Relaxed structures: Fm-3m Pb(110) on Pmc21 AlGaN2(100) [wurtzite (11-20)]

3 cells of Pb(110) on 2 of AlGaN2(100), with [001] along [001]; the film is strained by +3.3% and +2.5% in the plane and −3.1% along its normal. The learned potential PET-MAD placed the film on the substrate, for up to three pairs of terminations. DFT then relaxed up to 6 Å on each side of the interface, with the rest of the substrate held and the rest of the film rigid, and the same atoms of each slab alone.

The interface (Al24Ga24N48Pb21), relaxed in r2SCAN+rVV10:
117
Lattice="5.0877 0 0 0 10.8702 0 0 0 43.2" pbc="T T F"
N 3.234 1.844 6.874
N 0.689 3.591 6.875
N 3.234 7.279 6.874
N 0.689 9.027 6.875
Al 4.994 1.993 7.086
Al 2.449 3.441 7.089
Al 4.994 7.428 7.086
Al 2.449 8.876 7.089
N 0.597 0.937 8.442
Ga 2.554 0.9 8.391
Ga 0.01 4.534 8.392
N 3.14 4.497 8.444
Ga 2.554 6.335 8.391
N 0.597 6.372 8.442
N 3.14 9.932 8.444
Ga 0.01 9.969 8.392
Al 0.003 1.819 10.033
N 3.195 1.842 10.008
N 0.65 3.593 10.008
Al 2.546 3.615 10.034
Al 0.003 7.254 10.033
N 3.195 7.277 10.008
N 0.65 9.028 10.008
Al 2.546 9.05 10.034
N 0.588 0.94 11.586
Ga 2.547 0.913 11.582
Ga 0.003 4.521 11.582
N 3.132 4.494 11.586
Ga 2.547 6.348 11.582
N 0.588 6.375 11.586
N 3.132 9.929 11.586
Ga 0.003 9.956 11.582
Al 0 1.816 13.151
N 3.199 1.854 13.151
N 0.655 3.581 13.151
Al 2.544 3.619 13.151
Al 0 7.251 13.151
N 3.199 7.289 13.151
N 0.655 9.017 13.151
Al 2.544 9.054 13.151
N 0.58 0.944 14.722
Ga 2.542 0.915 14.722
N 3.124 4.491 14.722
Ga 5.086 4.52 14.722
N 0.58 6.379 14.722
Ga 2.542 6.35 14.722
N 3.124 9.926 14.722
Ga 5.086 9.955 14.722
Al 0 1.816 16.293
N 3.199 1.854 16.293
N 0.655 3.581 16.293
Al 2.544 3.619 16.293
Al 0 7.251 16.293
N 3.199 7.289 16.293
N 0.655 9.017 16.293
Al 2.544 9.054 16.293
N 0.58 0.944 17.863
Ga 2.542 0.915 17.863
N 3.124 4.491 17.863
Ga 5.086 4.52 17.863
N 0.58 6.379 17.863
Ga 2.542 6.35 17.863
N 3.124 9.926 17.863
Ga 5.086 9.955 17.863
N 3.196 1.85 19.426
Al 5.086 1.82 19.429
N 0.653 3.588 19.436
Al 2.544 3.619 19.428
Al 5.087 7.248 19.441
N 3.196 7.284 19.441
N 0.655 9.015 19.433
Al 2.547 9.049 19.439
N 0.585 0.939 20.983
Ga 2.541 0.901 20.994
N 3.132 4.509 20.975
Ga 5.085 4.536 21.001
N 0.583 6.389 21.017
Ga 2.543 6.359 21.028
N 3.128 9.911 21.015
Ga 5.086 9.957 20.986
N 3.219 1.871 22.524
Al 2.559 3.618 22.535
Al 0.012 1.839 22.57
N 0.678 3.593 22.571
Al 0.001 7.24 22.616
N 3.201 7.28 22.623
N 0.667 8.999 22.586
Al 2.552 9.044 22.623
Ga 5.031 10.144 23.915
N 3.179 4.483 24.043
N 0.623 0.963 24.072
Ga 2.494 0.957 24.087
Ga 0.001 4.551 24.106
N 3.169 10.024 24.093
Ga 2.524 6.292 24.199
N 0.62 6.36 24.152
Pb 3.096 3 25.95
Pb 4.359 6.953 26.151
Pb 3.417 10.016 26.579
Pb 0.493 4.265 27.355
Pb 0.807 0.82 27.821
Pb 1.313 8.199 28.098
Pb 3.77 2.462 29.774
Pb 3.755 5.931 29.803
Pb 3.942 9.632 29.88
Pb 1.208 0.517 31.385
Pb 1.208 4.141 31.385
Pb 1.208 7.764 31.385
Pb 3.755 2.338 33.065
Pb 3.755 5.961 33.065
Pb 3.755 9.585 33.065
Pb 1.21 0.533 34.887
Pb 1.21 4.156 34.887
Pb 1.21 7.78 34.887
Pb 3.756 2.342 36.286
Pb 3.756 5.966 36.286
Pb 3.756 9.589 36.286

The strained slab of Fm-3m Pb(110) alone (Pb21), relaxed in r2SCAN+rVV10:
21
Lattice="5.0877 0 0 0 10.8702 0 0 0 23.04" pbc="T T F"
Pb 3.775 2.389 6.739
Pb 3.774 6.012 6.738
Pb 3.775 9.638 6.738
Pb 1.232 0.567 8.044
Pb 1.231 4.19 8.044
Pb 1.231 7.813 8.044
Pb 3.771 2.348 9.936
Pb 3.772 5.973 9.936
Pb 3.771 9.594 9.936
Pb 1.225 0.536 11.542
Pb 1.225 4.16 11.542
Pb 1.225 7.783 11.542
Pb 3.773 2.357 13.221
Pb 3.773 5.98 13.221
Pb 3.773 9.603 13.221
Pb 1.227 0.551 15.044
Pb 1.227 4.175 15.044
Pb 1.227 7.798 15.044
Pb 3.774 2.361 16.443
Pb 3.774 5.984 16.443
Pb 3.774 9.608 16.443

The interface (Al24Ga24N48Pb21), relaxed in r2SCAN+rVV10:
117
Lattice="5.0877 0 0 0 10.8702 0 0 0 43.2" pbc="T T F"
N 0.616 0.947 6.894
N 3.158 4.485 6.894
N 0.616 6.382 6.894
N 3.158 9.92 6.894
Ga 2.424 0.736 7.074
Ga 4.968 4.695 7.074
Ga 2.424 6.171 7.074
Ga 4.968 10.13 7.074
Al 0.004 1.836 8.402
N 3.204 1.845 8.427
N 0.656 3.588 8.428
Al 2.545 3.597 8.401
Al 0.004 7.271 8.402
N 3.204 7.28 8.427
N 0.656 9.024 8.428
Al 2.545 9.032 8.401
Ga 2.541 0.906 10.027
N 0.579 0.953 10.004
N 3.122 4.481 10.003
Ga 5.083 4.528 10.028
Ga 2.541 6.341 10.027
N 0.579 6.388 10.004
N 3.122 9.916 10.003
Ga 5.083 9.963 10.028
Al 5.086 1.818 11.579
N 3.194 1.85 11.577
N 0.649 3.585 11.578
Al 2.541 3.617 11.578
N 3.194 7.285 11.577
Al 5.086 7.253 11.579
N 0.649 9.02 11.578
Al 2.541 9.052 11.578
N 0.58 0.944 13.146
Ga 2.542 0.915 13.146
N 3.124 4.491 13.146
Ga 5.086 4.52 13.146
N 0.58 6.379 13.146
Ga 2.542 6.35 13.146
N 3.124 9.926 13.146
Ga 5.086 9.955 13.146
Al 0 1.816 14.717
N 3.199 1.854 14.717
N 0.655 3.581 14.717
Al 2.544 3.619 14.717
Al 0 7.251 14.717
N 3.199 7.289 14.717
N 0.655 9.017 14.717
Al 2.544 9.054 14.717
N 0.58 0.944 16.288
Ga 2.542 0.915 16.288
N 3.124 4.491 16.288
Ga 5.086 4.52 16.288
N 0.58 6.379 16.288
Ga 2.542 6.35 16.288
N 3.124 9.926 16.288
Ga 5.086 9.955 16.288
Al 0 1.816 17.859
N 3.199 1.854 17.859
N 0.655 3.581 17.859
Al 2.544 3.619 17.859
Al 0 7.251 17.859
N 3.199 7.289 17.859
N 0.655 9.017 17.859
Al 2.544 9.054 17.859
N 0.588 0.935 19.423
Ga 2.547 0.913 19.432
Ga 0 4.52 19.426
N 3.13 4.493 19.422
Ga 2.544 6.349 19.423
N 0.587 6.377 19.428
N 3.128 9.929 19.434
Ga 5.087 9.951 19.434
Al 0.006 1.813 20.978
N 3.2 1.834 21.016
N 0.656 3.582 20.989
Al 2.548 3.609 20.983
Al 0.002 7.261 20.986
N 3.201 7.295 20.982
N 0.652 9.03 21.017
Al 2.545 9.059 21.006
N 3.15 4.516 22.526
N 0.599 0.92 22.569
Ga 2.553 0.902 22.625
Ga 0.015 4.539 22.587
Ga 2.552 6.346 22.551
N 0.602 6.386 22.563
N 3.126 9.918 22.609
Ga 5.086 9.945 22.622
Al 5.046 2.005 23.913
Al 2.502 3.615 24.036
Al 5.056 7.319 24.045
N 3.247 1.925 24.107
N 0.701 3.612 24.104
N 3.223 7.253 24.092
Al 2.499 8.953 24.115
N 0.665 9.015 24.184
Pb 3.281 5.648 26.035
Pb 4.307 9.639 26.214
Pb 3.486 1.909 26.606
Pb 0.659 7.024 27.375
Pb 0.888 3.621 27.804
Pb 1.278 0.141 27.998
Pb 3.787 5.27 29.677
Pb 3.739 8.73 29.713
Pb 3.926 1.488 29.863
Pb 1.208 3.286 31.328
Pb 1.208 6.91 31.328
Pb 1.208 10.533 31.328
Pb 3.756 1.483 33.008
Pb 3.756 5.107 33.008
Pb 3.756 8.73 33.008
Pb 1.21 3.302 34.83
Pb 1.21 6.925 34.83
Pb 1.21 10.548 34.83
Pb 3.757 1.488 36.229
Pb 3.757 5.111 36.229
Pb 3.757 8.735 36.229
